Relaxed structures from a DFT study of interstitial H near the interface of Si4O5N2 on Si(001)

They can include metastable forms and reference structures, such as a clean host or a free molecule. Learned potentials proposed many of the starting structures, and made any amorphous part.

A periodic cell (H7N22O54Si154, charge -1), relaxed in r2SCAN:
237
Lattice="11.5491 0 0 0 11.5491 0 -0.5436 -0.5228 28.8671" pbc="T T T"
O 10.918 7.289 0.164
O 0.416 11.345 0.238
O 3.303 11.324 0.284
Si 10.326 11.428 0.504
Si 9.301 3.836 0.565
O 5.147 6.027 0.572
Si 4.563 7.537 0.64
Si 4.939 11.262 0.639
Si 2.204 3.563 0.671
Si 5.192 3.289 0.867
Si 9.491 7.463 1.047
Si 2.272 7.592 1.021
Si 1.849 11.355 1.098
Si 9.559 1.786 1.798
O 5.587 8.095 1.771
Si 5.471 5.252 2.04
Si 1.787 5.525 2.02
Si 9.56 9.607 1.968
Si 5.489 1.451 2.14
Si 1.833 1.826 2.219
Si 9.371 5.506 2.224
Si 5.547 9.669 2.279
Si 1.821 9.436 2.374
Si 7.588 1.731 3.248
Si 11.352 1.858 3.4
Si 7.386 5.614 3.416
Si 11.398 5.566 3.422
Si 7.622 9.656 3.389
Si 3.644 5.568 3.5
Si 11.346 9.463 3.52
Si 3.691 1.73 3.622
Si 3.698 9.566 3.728
Si 7.483 3.655 4.736
Si 7.503 7.616 4.716
Si 7.591 -0.057 4.814
Si 11.349 7.503 4.82
Si 11.366 11.454 4.79
Si 3.692 3.692 4.911
Si 11.371 3.706 4.851
Si 3.692 7.519 4.88
Si 3.65 11.449 5.044
Si 9.407 7.538 6.149
Si 9.479 -0.104 6.197
Si 1.738 3.692 6.232
Si 5.635 3.687 6.218
Si 9.407 3.707 6.158
Si 1.73 7.542 6.192
Si 5.638 7.564 6.186
Si 5.663 11.434 6.219
Si 1.676 -0.114 6.252
Si 5.636 5.635 7.55
Si 9.421 5.632 7.538
Si 1.71 9.479 7.538
Si 5.615 9.492 7.548
Si 9.441 9.485 7.51
Si 1.725 1.789 7.604
Si 5.622 1.777 7.587
Si 9.452 1.801 7.564
Si 1.738 5.633 7.574
Si 3.677 1.762 8.918
Si 7.534 1.77 8.937
Si 3.69 5.645 8.919
Si 7.529 5.64 8.942
Si 11.352 5.637 8.927
Si 3.649 9.501 8.877
Si 7.536 9.5 8.91
Si 11.355 9.495 8.906
Si 11.362 1.787 8.951
Si 3.655 -0.158 10.287
Si -0.181 -0.148 10.313
Si 7.518 -0.149 10.32
Si -0.171 3.702 10.295
Si 3.682 3.687 10.261
Si 7.518 3.691 10.272
Si -0.177 7.595 10.273
Si 3.656 7.602 10.264
Si 7.529 7.591 10.279
Si 1.771 3.665 11.635
Si 5.595 3.696 11.625
Si 9.434 3.654 11.613
Si 9.46 7.62 11.624
Si 5.583 7.668 11.608
Si 1.758 -0.157 11.684
Si 5.561 -0.148 11.66
Si 9.45 -0.141 11.682
Si 1.744 7.572 11.651
Si 9.479 5.626 12.837
Si 5.536 5.704 12.846
Si 5.557 1.77 13.013
Si 1.752 5.599 12.957
Si 1.746 1.766 13.061
Si 9.437 1.772 13.056
Si 1.798 9.475 13.07
Si 5.612 9.536 13.107
Si 9.442 9.506 13.073
Si 7.514 5.782 14.046
Si -0.216 5.452 14.249
Si 3.69 5.686 14.31
Si -0.188 1.725 14.442
Si 7.473 1.739 14.384
Si 3.674 1.826 14.441
Si -0.155 9.433 14.397
Si 3.705 9.472 14.524
Si 7.551 9.634 14.519
Si 7.319 3.869 15.295
Si -0.129 7.379 15.527
Si 7.518 7.557 15.592
Si -0.192 -0.223 15.807
Si 3.737 -0.089 15.818
Si -0.266 3.629 15.836
Si 3.607 3.819 15.75
Si 3.723 7.489 15.872
Si 7.62 -0.008 16.055
Si 9.065 3.868 16.747
Si 5.615 4.459 16.804
Si 9.479 7.098 16.761
Si 5.766 6.805 16.94
Si 1.679 6.887 16.921
Si 1.743 0.192 17.018
H 1.72 1.689 17.071
Si 1.696 4.391 17.057
Si 5.584 -0.034 17.307
N 9.276 5.441 17.417
Si 9.677 -0.023 17.466
O 8.307 2.782 17.809
O 1.365 7.848 18.239
O 5.368 10.126 18.234
N 5.655 1.35 18.447
O 6.029 3.967 18.363
N 9.771 7.645 18.417
O 10.233 1.129 18.544
O 6.262 6.989 18.515
O 9.484 10.258 18.478
Si 6.897 2.619 18.612
O 1.972 3.736 18.56
Si 9.696 6.019 18.937
Si 1.839 -0.043 19.347
Si 9.391 8.95 19.412
O 11.119 5.445 19.47
N 3.553 -0.094 19.635
O 3.411 8.677 19.59
Si 4.422 9.951 19.561
Si 1.8 8.384 19.686
Si 4.537 1.328 19.792
Si 7.131 7.08 19.869
Si 10.865 1.332 20.034
N 1.041 1.5 19.961
Si 1.917 3.05 20.025
N 7.8 8.68 20.01
O 7.389 2.35 20.131
N 8.48 5.942 20.128
N 1.178 10 20.055
N 3.48 2.537 20.576
O 1.347 7.113 20.693
O 7.558 -0.281 20.809
Si 0.445 5.709 20.811
O 10.36 9.036 20.773
O 5.409 9.715 20.829
O 10.603 0.013 20.93
O 10.142 2.513 20.901
H 6.161 6.859 20.946
O 1.322 4.305 20.988
Si 7.016 9.764 21.049
Si 7.035 1.202 21.237
Si -0.109 10.205 21.173
N 5.358 1.162 21.359
Si 9.012 5.647 21.717
N 10.742 5.873 22.032
H 2.881 0.538 22.096
Si 3.866 1.621 22.069
O 8.617 4.165 22.244
Si 9.245 2.675 22.258
O 7.984 1.664 22.469
O 8.085 6.661 22.599
O 7.335 9.287 22.592
O 0.534 10.37 22.671
O 5.641 7.444 23.346
Si 7.227 7.837 23.28
O 3.941 2.061 23.646
O 10.159 2.462 23.57
H 1.286 4.766 23.711
Si 10.971 6.169 23.708
O 10.773 7.748 24.077
H 6.864 4.782 24.186
Si 1.006 10.895 24.15
N 0.865 5.468 24.305
O 3.224 8.08 24.328
O 2.512 -0.063 24.367
O 9.653 5.541 24.475
O 0.053 0.559 24.622
Si 4.715 7.55 24.67
Si 3.579 1.048 24.909
Si 10.49 1.675 24.939
N 7.796 7.755 24.908
N 0.875 9.486 25.114
N 7.144 4.904 25.162
O 4.691 6.028 25.316
Si 8.461 6.209 25.327
Si 10.905 8.767 25.344
O 4.911 0.275 25.409
H 7.615 4.03 25.41
O 9.774 9.913 25.427
Si 2.193 8.509 25.538
O 9.204 0.931 25.592
N 5.37 8.635 25.815
O 10.996 2.797 25.972
Si 1.357 5.551 25.964
Si 7.041 8.862 26.042
N 7.267 10.569 26.012
O 3.031 1.961 26.126
O 1.821 7.08 26.207
Si 8.899 11.027 26.25
Si 5.67 5.168 26.269
O 2.511 4.49 26.375
O 2.957 9.404 26.627
Si 5.916 -0.075 26.656
O 10.877 7.911 26.71
N 5.104 3.673 26.804
N 8.874 6.161 26.946
Si 3.391 3.281 27.032
N 0.012 5.256 26.995
Si 4.437 9.113 27.18
O 6.476 1.31 27.281
Si -0.379 3.612 27.357
O 6.324 6.046 27.434
Si 10.483 6.51 27.443
O 7.464 8.39 27.537
O 9.225 11.015 27.829
N 5.099 10.537 27.875
Si 6.077 2.738 27.98
Si 7.654 6.825 27.993
O 0.766 2.846 28.171
O 4.348 7.85 28.161
O 9.9 3.605 28.311
O 7.465 3.454 28.391
H 1.215 7.319 28.528
N 3.204 2.99 28.729

A periodic cell (H7N22O54Si154, charge +1), relaxed in r2SCAN:
237
Lattice="11.5491 0 0 0 11.5491 0 -0.5436 -0.5228 28.8671" pbc="T T T"
O 6.768 3.621 0.047
O 10.848 7.219 0.115
O 0.414 11.345 0.274
O 3.32 11.335 0.303
Si 10.323 11.356 0.468
Si 4.965 11.258 0.581
Si 2.345 3.58 0.651
O 5.192 6.031 0.661
Si 4.588 7.534 0.659
Si 5.345 3.43 0.889
Si 9.415 7.42 0.946
Si 9.681 3.757 0.968
Si 2.286 7.601 1.002
Si 1.867 11.357 1.099
O 5.551 8.101 1.845
Si 9.618 1.648 1.923
Si 9.554 9.544 1.945
Si 1.857 5.541 2.027
Si 5.556 1.49 2.059
Si 1.911 1.838 2.208
Si 5.449 5.322 2.169
Si 9.379 5.595 2.33
Si 5.541 9.694 2.281
Si 1.839 9.435 2.369
Si 7.59 1.721 3.304
Si 7.625 9.665 3.388
Si 11.459 1.851 3.458
Si 7.385 5.62 3.51
Si 11.47 5.566 3.455
Si 11.357 9.451 3.497
Si 3.774 1.753 3.596
Si 3.634 5.625 3.589
Si 3.703 9.599 3.739
Si 7.525 7.645 4.744
Si 7.612 -0.071 4.841
Si 7.518 3.647 4.782
Si 11.386 7.521 4.831
Si 11.404 11.427 4.801
Si 3.724 3.698 4.922
Si 11.404 3.708 4.883
Si 3.71 7.574 4.921
Si 3.684 -0.064 5.038
Si 9.511 -0.098 6.206
Si 5.655 3.678 6.244
Si 9.442 3.705 6.191
Si 9.437 7.549 6.16
Si 1.753 7.561 6.223
Si 5.661 7.578 6.215
Si 5.682 11.434 6.236
Si 1.715 -0.099 6.259
Si 1.777 3.69 6.255
Si 9.476 9.494 7.532
Si 1.741 1.789 7.627
Si 5.643 1.77 7.612
Si 9.479 1.796 7.591
Si 1.767 5.641 7.593
Si 5.667 5.639 7.57
Si 9.442 5.641 7.558
Si 1.732 9.501 7.561
Si 5.64 9.499 7.578
Si 3.696 1.759 8.936
Si 3.717 5.644 8.933
Si 11.376 5.643 8.941
Si -0.168 9.507 8.927
Si 3.671 9.507 8.893
Si 7.563 9.504 8.927
Si -0.164 1.788 8.977
Si 7.556 1.768 8.958
Si 7.553 5.641 8.964
Si 3.674 -0.158 10.302
Si -0.158 -0.146 10.336
Si 7.543 -0.148 10.338
Si -0.158 3.707 10.308
Si 3.701 3.685 10.272
Si 7.539 3.691 10.288
Si -0.153 7.6 10.285
Si 3.677 7.606 10.272
Si 7.551 7.594 10.293
Si 1.788 3.667 11.647
Si 5.613 3.693 11.64
Si 9.453 3.654 11.629
Si 9.482 7.618 11.64
Si 5.601 7.671 11.623
Si 1.78 -0.161 11.705
Si 5.58 -0.151 11.675
Si 9.471 -0.142 11.701
Si 1.764 7.57 11.67
Si 9.495 5.624 12.85
Si 5.548 5.704 12.856
Si 5.574 1.767 13.028
Si 1.768 5.595 12.972
Si 1.76 1.766 13.072
Si 9.455 1.773 13.07
Si 1.815 9.473 13.094
Si 5.627 9.534 13.123
Si 9.462 9.505 13.088
Si 7.527 5.781 14.048
Si -0.202 5.443 14.257
Si 3.704 5.681 14.318
Si 7.49 1.731 14.391
Si 3.684 1.82 14.449
Si -0.141 9.43 14.412
Si -0.171 1.717 14.451
Si 3.723 9.469 14.539
Si 7.567 9.636 14.525
Si 7.332 3.864 15.29
Si -0.117 7.37 15.531
Si 7.532 7.557 15.591
Si -0.178 -0.225 15.822
Si 3.741 -0.092 15.829
Si -0.257 3.618 15.845
Si 3.617 3.815 15.756
Si 3.735 7.481 15.88
Si 7.628 -0.005 16.069
Si 9.069 3.858 16.751
Si 5.628 4.45 16.805
Si 9.489 7.086 16.767
Si 5.779 6.803 16.943
Si 1.687 6.884 16.938
Si 1.752 0.177 17.039
H 1.738 1.675 17.058
Si 1.707 4.375 17.076
Si 5.585 -0.037 17.322
N 9.288 5.431 17.402
Si 9.684 -0.028 17.489
O 8.306 2.765 17.789
O 1.367 7.849 18.236
O 5.364 10.111 18.215
N 5.657 1.347 18.444
O 6.044 3.96 18.353
N 9.774 7.633 18.406
O 6.271 6.979 18.502
O 9.482 10.236 18.461
O 10.235 1.126 18.555
Si 6.904 2.607 18.62
O 1.984 3.704 18.558
Si 9.701 6.006 18.936
Si 1.842 -0.059 19.375
O 11.131 5.435 19.446
Si 9.383 8.932 19.411
N 3.56 -0.106 19.621
O 3.414 8.663 19.571
Si 4.426 9.937 19.556
Si 1.805 8.37 19.696
Si 4.541 1.317 19.802
Si 7.131 7.062 19.874
N 1.041 1.481 19.968
Si 1.919 3.031 20.036
N 7.793 8.666 19.998
Si 10.865 1.317 20.058
O 7.404 2.333 20.127
N 8.478 5.92 20.108
N 1.184 9.985 20.072
N 3.479 2.516 20.582
O 1.351 7.093 20.683
O 7.56 -0.293 20.791
Si 0.441 5.692 20.806
O 10.36 9.008 20.757
O 5.412 9.706 20.817
O 10.597 -0.017 20.923
O 10.156 2.492 20.937
H 6.141 6.833 20.927
O 1.319 4.287 20.977
Si 7.019 9.752 21.052
Si 7.046 1.187 21.242
Si -0.12 10.175 21.181
N 5.367 1.156 21.36
Si 9 5.637 21.711
N 10.736 5.85 22.012
H 2.905 0.49 22.084
Si 3.868 1.595 22.076
O 8.604 4.154 22.224
Si 9.242 2.673 22.287
O 7.995 1.642 22.473
O 8.085 6.689 22.544
O 7.335 9.284 22.587
O 0.489 10.323 22.688
O 5.615 7.476 23.318
Si 7.216 7.827 23.281
O 10.138 2.48 23.619
O 3.9 2.029 23.653
H 1.226 4.672 23.72
Si 10.948 6.131 23.695
O 10.797 7.718 24.048
H 6.998 4.494 24.122
Si 0.947 10.859 24.167
N 0.827 5.397 24.302
O 3.162 8.127 24.302
O 2.447 -0.091 24.355
O 9.633 5.516 24.442
O -0.01 0.525 24.629
Si 4.649 7.55 24.61
Si 3.531 0.992 24.891
N 7.822 7.744 24.887
Si 10.433 1.64 24.962
N 7.024 5.022 24.984
Si 8.343 6.077 25.244
N 0.83 9.467 25.157
O 4.851 0.166 25.34
O 4.498 6.053 25.266
Si 10.864 8.72 25.326
O 9.756 9.886 25.423
Si 2.143 8.469 25.541
O 9.138 0.893 25.591
N 5.338 8.596 25.787
Si 5.653 5.164 25.988
Si 1.311 5.49 25.954
Si 7.024 8.785 26.004
N 7.244 10.494 25.995
O 10.949 2.686 26.082
O 3.011 1.877 26.151
O 1.755 7.028 26.187
Si 8.86 10.979 26.225
O 2.442 4.418 26.406
N 5.071 3.632 26.519
Si 5.871 -0.168 26.567
O 10.804 7.856 26.691
O 2.915 9.301 26.683
Si 3.435 3.245 26.95
H 7.685 3.348 26.889
N 8.797 6.067 26.893
N -0.05 5.197 27.004
O 6.395 1.225 27.17
Si 4.426 9.047 27.156
Si 6.393 2.829 27.31
O 6.229 5.939 27.318
Si -0.413 3.569 27.403
Si 10.386 6.449 27.375
O 7.394 8.304 27.522
N 5.077 10.491 27.839
O 9.201 10.988 27.826
Si 7.546 6.711 27.887
O 4.413 7.832 28.203
O 0.76 2.882 28.271
O 9.82 3.494 28.401
H 1.181 7.289 28.524
N 3.367 3.006 28.7

A periodic cell (H7N22O54Si154, charge -1), relaxed in r2SCAN:
237
Lattice="11.5491 0 0 0 11.5491 0 -0.5436 -0.5228 28.8671" pbc="T T T"
O 10.838 7.233 0.11
O 0.428 11.343 0.274
O 3.324 11.327 0.318
Si 10.331 11.419 0.516
Si 4.969 11.275 0.608
Si 2.246 3.591 0.669
Si 9.317 3.745 0.688
O 5.199 6.038 0.663
Si 4.585 7.535 0.678
Si 5.195 3.41 0.909
Si 9.421 7.366 0.999
Si 2.284 7.596 1.03
Si 1.866 11.364 1.117
Si 9.71 1.78 1.887
O 5.553 8.11 1.855
Si 9.577 9.536 1.945
Si 5.548 1.496 2.098
Si 1.822 5.545 2.062
Si 1.888 1.84 2.235
Si 5.46 5.313 2.168
Si 9.462 5.452 2.262
Si 5.562 9.701 2.295
Si 1.839 9.441 2.389
Si 7.655 1.734 3.245
Si 7.457 5.611 3.441
Si 7.656 9.66 3.393
Si 11.443 1.794 3.481
Si 11.444 5.6 3.48
Si 11.361 9.443 3.53
Si 3.76 1.746 3.612
Si 3.64 5.629 3.581
Si 3.714 9.603 3.748
Si 7.536 3.648 4.74
Si 7.554 7.619 4.719
Si 7.636 -0.047 4.814
Si 11.443 11.411 4.845
Si 3.733 3.703 4.924
Si 11.425 3.698 4.863
Si 11.422 7.517 4.871
Si 3.722 7.572 4.928
Si 3.689 -0.068 5.06
Si 9.524 -0.105 6.205
Si 1.78 3.689 6.25
Si 5.682 3.68 6.222
Si 9.456 3.702 6.167
Si 5.691 7.572 6.198
Si 9.455 7.551 6.163
Si 5.71 11.433 6.222
Si 1.78 7.576 6.255
Si 1.736 11.42 6.303
Si 9.456 5.633 7.547
Si 9.487 9.491 7.531
Si 1.76 1.788 7.628
Si 5.66 1.773 7.599
Si 9.49 1.798 7.578
Si 1.786 5.636 7.594
Si 5.683 5.635 7.559
Si 1.78 9.491 7.605
Si 5.664 9.495 7.567
Si 3.716 1.759 8.932
Si -0.161 5.64 8.934
Si 3.737 5.64 8.931
Si -0.152 9.503 8.927
Si 3.712 9.502 8.916
Si 7.58 9.501 8.928
Si -0.152 1.787 8.969
Si 7.57 1.766 8.95
Si 7.568 5.638 8.955
Si 3.698 -0.154 10.308
Si -0.144 -0.147 10.331
Si 7.555 -0.148 10.335
Si -0.145 3.704 10.303
Si 3.72 3.683 10.271
Si 7.551 3.689 10.282
Si -0.141 7.596 10.283
Si 3.704 7.597 10.28
Si 7.563 7.588 10.291
Si 1.801 3.664 11.641
Si 5.629 3.69 11.641
Si 9.465 3.651 11.624
Si 9.494 7.614 11.638
Si 5.621 7.659 11.631
Si 1.794 -0.16 11.7
Si 5.598 -0.148 11.68
Si 9.485 -0.144 11.697
Si 1.778 7.567 11.665
Si 9.506 5.619 12.848
Si 5.567 5.696 12.864
Si 5.589 1.766 13.031
Si 1.78 5.592 12.967
Si 1.771 1.764 13.068
Si 9.466 1.771 13.067
Si 1.826 9.471 13.088
Si 5.64 9.531 13.122
Si 9.472 9.502 13.084
Si 7.544 5.774 14.053
Si -0.19 5.439 14.254
Si 3.714 5.676 14.316
Si -0.162 1.717 14.448
Si 7.502 1.729 14.394
Si 3.694 1.819 14.447
Si -0.131 9.427 14.409
Si 3.732 9.466 14.534
Si 7.578 9.633 14.524
Si 7.342 3.859 15.295
Si -0.11 7.366 15.53
Si 7.542 7.554 15.591
Si -0.175 -0.227 15.819
Si 3.746 -0.095 15.827
Si -0.25 3.616 15.845
Si 3.623 3.812 15.757
Si 3.742 7.479 15.875
Si 7.632 -0.008 16.07
Si 9.075 3.853 16.756
Si 5.633 4.449 16.802
Si 9.496 7.081 16.767
Si 5.785 6.801 16.937
Si 1.695 6.878 16.933
Si 1.755 0.178 17.035
H 1.744 1.676 17.06
Si 1.713 4.372 17.075
Si 5.586 -0.037 17.322
N 9.29 5.427 17.406
Si 9.685 -0.032 17.485
O 8.308 2.766 17.802
O 1.375 7.843 18.233
O 5.363 10.113 18.219
N 5.651 1.347 18.446
O 6.042 3.962 18.355
N 9.776 7.63 18.408
O 6.271 6.981 18.499
O 9.485 10.232 18.46
O 10.233 1.118 18.557
Si 6.9 2.608 18.621
O 1.986 3.705 18.562
Si 9.695 6.004 18.941
Si 1.837 -0.06 19.369
Si 9.381 8.929 19.41
O 11.126 5.433 19.45
N 3.555 -0.108 19.621
O 3.413 8.663 19.577
Si 4.424 9.937 19.558
Si 1.803 8.367 19.694
Si 4.534 1.318 19.804
Si 7.125 7.064 19.875
N 1.036 1.48 19.967
Si 1.913 3.031 20.04
N 7.79 8.668 19.995
Si 10.859 1.313 20.061
O 7.391 2.336 20.13
N 8.469 5.921 20.107
N 1.178 9.982 20.058
N 3.472 2.514 20.586
O 1.345 7.092 20.68
O 7.554 -0.289 20.782
Si 0.428 5.693 20.815
O 10.359 9.005 20.754
O 5.412 9.707 20.817
O 10.599 -0.023 20.926
O 10.141 2.486 20.931
H 6.128 6.839 20.919
O 1.307 4.286 20.978
Si 7.019 9.754 21.054
Si 7.037 1.187 21.242
Si -0.118 10.168 21.18
N 5.358 1.151 21.359
Si 8.985 5.647 21.718
N 10.72 5.864 22.009
H 2.897 0.481 22.075
Si 3.859 1.586 22.084
O 8.591 4.156 22.21
Si 9.231 2.676 22.288
O 7.981 1.644 22.471
O 8.061 6.709 22.525
O 7.341 9.295 22.585
O 0.508 10.299 22.673
O 5.605 7.513 23.32
Si 7.209 7.842 23.296
O 10.126 2.478 23.608
O 3.893 2.016 23.655
H 1.124 4.626 23.748
Si 10.926 6.154 23.699
O 10.778 7.741 24.04
H 6.988 4.487 24.123
Si 0.946 10.849 24.161
O 2.443 -0.096 24.342
N 0.813 5.428 24.282
O 3.163 8.16 24.303
O 9.598 5.533 24.415
O -0.023 0.517 24.569
Si 4.645 7.575 24.625
Si 3.524 0.981 24.905
N 7.814 7.752 24.893
Si 10.447 1.645 24.959
N 6.997 5.038 24.97
N 0.824 9.469 25.157
O 4.839 0.141 25.334
O 4.482 6.073 25.254
Si 8.321 6.078 25.257
Si 10.854 8.727 25.337
O 9.757 9.9 25.432
Si 2.143 8.48 25.549
O 9.164 0.9 25.61
N 5.336 8.609 25.805
Si 1.286 5.5 25.946
O 11.034 2.702 26.014
Si 5.623 5.163 25.984
Si 7.025 8.782 26.034
N 7.254 10.489 26.007
O 2.99 1.86 26.156
O 1.757 7.033 26.172
Si 8.868 10.99 26.261
O 2.405 4.407 26.359
N 5.01 3.637 26.477
Si 5.877 -0.167 26.563
O 10.8 7.848 26.682
O 2.913 9.313 26.688
H 7.597 3.432 26.927
N 8.783 6.077 26.89
Si 3.384 3.248 26.954
N -0.062 5.207 26.981
O 6.434 1.244 27.067
Si 4.423 9.065 27.18
Si 6.326 2.836 27.303
O 6.211 5.942 27.301
Si -0.451 3.571 27.378
Si 10.372 6.443 27.384
O 7.386 8.284 27.542
N 5.077 10.514 27.848
O 9.211 10.988 27.849
Si 7.536 6.683 27.921
O 9.759 3.518 28.242
O 4.4 7.847 28.22
O 0.702 2.878 28.267
H 1.185 7.288 28.549
N 3.255 3.025 28.7
O 5.977 3.022 28.854

A periodic cell (H7N22O54Si154, charge +1), relaxed in HSE06:
237
Lattice="11.5491 0 0 0 11.5491 0 -0.5436 -0.5228 28.8671" pbc="T T T"
O 10.871 7.293 0.131
O 0.401 11.345 0.312
O 3.305 11.315 0.335
Si 10.312 11.412 0.506
Si 9.298 3.821 0.56
O 5.153 6.031 0.605
Si 4.943 11.248 0.642
Si 2.194 3.562 0.695
Si 4.569 7.537 0.676
Si 5.163 3.29 0.836
Si 9.462 7.451 1.036
Si 2.272 7.583 1.049
Si 1.851 11.35 1.133
Si 9.576 1.779 1.815
O 5.558 8.075 1.85
Si 9.552 9.59 1.98
Si 5.48 1.461 2.138
Si 5.462 5.238 2.05
Si 1.804 5.523 2.059
Si 9.386 5.496 2.228
Si 1.852 1.82 2.254
Si 5.53 9.663 2.307
Si 1.818 9.427 2.397
Si 7.585 1.724 3.261
Si 11.362 1.859 3.421
Si 7.391 5.595 3.421
Si 11.406 5.555 3.444
Si 7.613 9.65 3.405
Si 3.656 5.563 3.532
Si 11.34 9.45 3.531
Si 3.707 1.719 3.651
Si 3.688 9.563 3.757
Si 7.5 3.644 4.742
Si 7.503 7.603 4.711
Si 7.587 -0.062 4.823
Si 11.353 7.494 4.827
Si 11.361 11.447 4.791
Si 3.705 3.683 4.93
Si 11.377 3.699 4.872
Si 3.701 7.514 4.893
Si 3.646 11.444 5.069
Si 9.406 7.528 6.147
Si 9.478 -0.106 6.2
Si 1.748 3.681 6.245
Si 5.65 3.669 6.226
Si 9.414 3.697 6.173
Si 1.735 7.53 6.197
Si 5.647 7.553 6.194
Si 5.665 11.425 6.229
Si 1.666 11.434 6.26
Si 9.42 5.626 7.548
Si 1.708 9.473 7.54
Si 9.445 9.478 7.514
Si 1.723 1.779 7.618
Si 5.63 1.764 7.601
Si 9.456 1.791 7.579
Si 1.746 5.625 7.586
Si 5.653 5.624 7.559
Si 5.625 9.48 7.558
Si 3.681 1.751 8.923
Si 3.701 5.632 8.919
Si 11.355 5.63 8.931
Si 3.651 9.496 8.87
Si 7.542 9.489 8.916
Si 11.358 9.485 8.907
Si 7.539 1.757 8.95
Si 11.365 1.779 8.964
Si 7.536 5.629 8.956
Si -0.173 -0.162 10.315
Si 3.661 -0.169 10.284
Si 7.527 -0.161 10.325
Si -0.173 3.696 10.298
Si 3.687 3.676 10.26
Si 7.525 3.681 10.279
Si -0.173 7.587 10.274
Si 3.662 7.597 10.254
Si 7.535 7.583 10.284
Si 9.439 3.645 11.619
Si 1.774 3.66 11.634
Si 5.6 3.683 11.628
Si 9.466 7.609 11.631
Si 5.584 7.662 11.608
Si 1.765 -0.17 11.687
Si 5.567 -0.161 11.662
Si 9.459 -0.154 11.686
Si 1.75 7.562 11.653
Si 9.484 5.616 12.84
Si 5.538 5.694 12.84
Si 5.565 1.758 13.014
Si 1.758 5.589 12.958
Si 1.749 1.758 13.056
Si 9.445 1.762 13.055
Si 1.805 9.463 13.079
Si 5.617 9.523 13.11
Si 9.45 9.495 13.077
Si 7.515 5.776 14.033
Si -0.21 5.441 14.245
Si 3.698 5.671 14.3
Si -0.181 1.715 14.437
Si 7.481 1.724 14.378
Si 3.676 1.812 14.432
Si -0.151 9.422 14.399
Si 3.714 9.458 14.524
Si 7.556 9.626 14.515
Si 7.329 3.861 15.277
Si -0.123 7.363 15.526
Si 7.528 7.544 15.581
Si 3.613 3.809 15.737
Si -0.182 -0.229 15.803
Si 3.735 -0.1 15.812
Si -0.264 3.62 15.829
Si 3.739 7.468 15.861
Si 7.619 -0.012 16.055
Si 9.064 3.859 16.743
Si 5.623 4.445 16.788
Si 9.483 7.076 16.764
Si 5.781 6.795 16.94
Si 1.693 6.872 16.916
Si 1.748 0.191 17.015
H 1.732 1.691 17.017
Si 1.706 4.371 17.054
Si 5.575 -0.037 17.312
N 9.28 5.426 17.414
Si 9.682 -0.034 17.469
O 8.296 2.757 17.769
O 1.395 7.828 18.227
O 5.356 10.12 18.214
O 6.035 3.948 18.334
N 5.647 1.345 18.432
N 9.758 7.634 18.403
O 9.478 10.234 18.446
O 10.237 1.112 18.54
O 1.978 3.715 18.545
O 6.277 6.979 18.503
Si 6.896 2.599 18.599
Si 9.691 6.013 18.941
Si 1.845 -0.049 19.349
Si 9.39 8.942 19.406
O 11.116 5.447 19.462
N 3.557 -0.099 19.618
O 3.42 8.671 19.578
Si 4.424 9.947 19.554
Si 1.814 8.371 19.679
Si 4.537 1.324 19.79
N 1.045 1.489 19.944
Si 7.134 7.08 19.87
Si 10.872 1.315 20.035
Si 1.92 3.041 20.019
N 7.802 8.678 20.005
N 1.191 9.989 20.042
O 7.399 2.323 20.105
N 8.477 5.942 20.128
N 3.477 2.524 20.571
O 1.35 7.103 20.677
O 10.375 9.027 20.746
O 7.558 -0.294 20.824
Si 0.444 5.704 20.802
O 5.413 9.713 20.813
O 10.623 -0.009 20.918
O 10.15 2.483 20.908
H 6.155 6.865 20.941
O 1.319 4.299 20.964
Si 7.015 9.753 21.055
Si 7.04 1.195 21.231
Si -0.093 10.186 21.167
N 5.362 1.165 21.343
Si 9.009 5.64 21.718
N 10.742 5.871 22.021
H 2.896 0.519 22.091
Si 3.872 1.611 22.067
O 8.639 4.155 22.229
Si 9.251 2.664 22.262
O 7.984 1.663 22.457
O 8.089 6.65 22.61
O 7.318 9.26 22.59
O 0.547 10.345 22.667
Si 7.214 7.817 23.293
O 5.632 7.437 23.383
O 3.946 2.038 23.644
O 10.154 2.451 23.58
H 1.273 4.766 23.703
Si 10.963 6.177 23.693
O 10.79 7.764 24.026
Si 1.007 10.883 24.147
N 0.852 5.466 24.298
O 2.507 -0.07 24.376
H 7.074 4.329 24.37
O 3.218 8.08 24.365
O 9.666 5.56 24.49
O 0.042 0.539 24.604
Si 4.702 7.518 24.701
Si 3.576 1.04 24.909
Si 10.493 1.659 24.937
N 7.826 7.757 24.913
N 0.863 9.482 25.135
N 7.106 4.942 25.173
Si 8.343 6.115 25.218
Si 10.88 8.767 25.296
O 4.9 0.265 25.435
O 4.603 6.029 25.376
O 9.766 9.922 25.413
O 9.219 0.93 25.625
Si 2.178 8.498 25.558
N 5.38 8.61 25.848
Si 1.341 5.541 25.945
O 11.044 2.756 25.985
Si 7.055 8.85 26.027
N 7.266 10.562 26.04
O 3.031 1.959 26.127
Si 5.714 5.137 26.166
O 1.75 7.08 26.223
Si 8.9 11.023 26.251
O 2.463 4.47 26.39
O 10.751 7.881 26.649
Si 5.913 -0.079 26.667
O 2.948 9.356 26.673
N 5.088 3.676 26.8
N 8.835 6.042 26.945
Si 3.391 3.287 27.014
N -0.007 5.235 26.994
H 8.757 5.042 27.168
Si 4.443 9.099 27.195
O 6.465 1.301 27.315
Si -0.394 3.589 27.351
O 6.293 6.027 27.415
Si 10.503 6.505 27.425
O 7.544 8.357 27.508
O 9.236 10.992 27.838
Si 6.052 2.75 27.947
N 5.097 10.53 27.894
Si 7.561 6.819 28.007
O 9.803 3.646 28.216
O 4.386 7.884 28.239
O 0.65 2.832 28.291
O 7.409 3.452 28.488
H 1.195 7.276 28.558
N 3.164 2.997 28.723
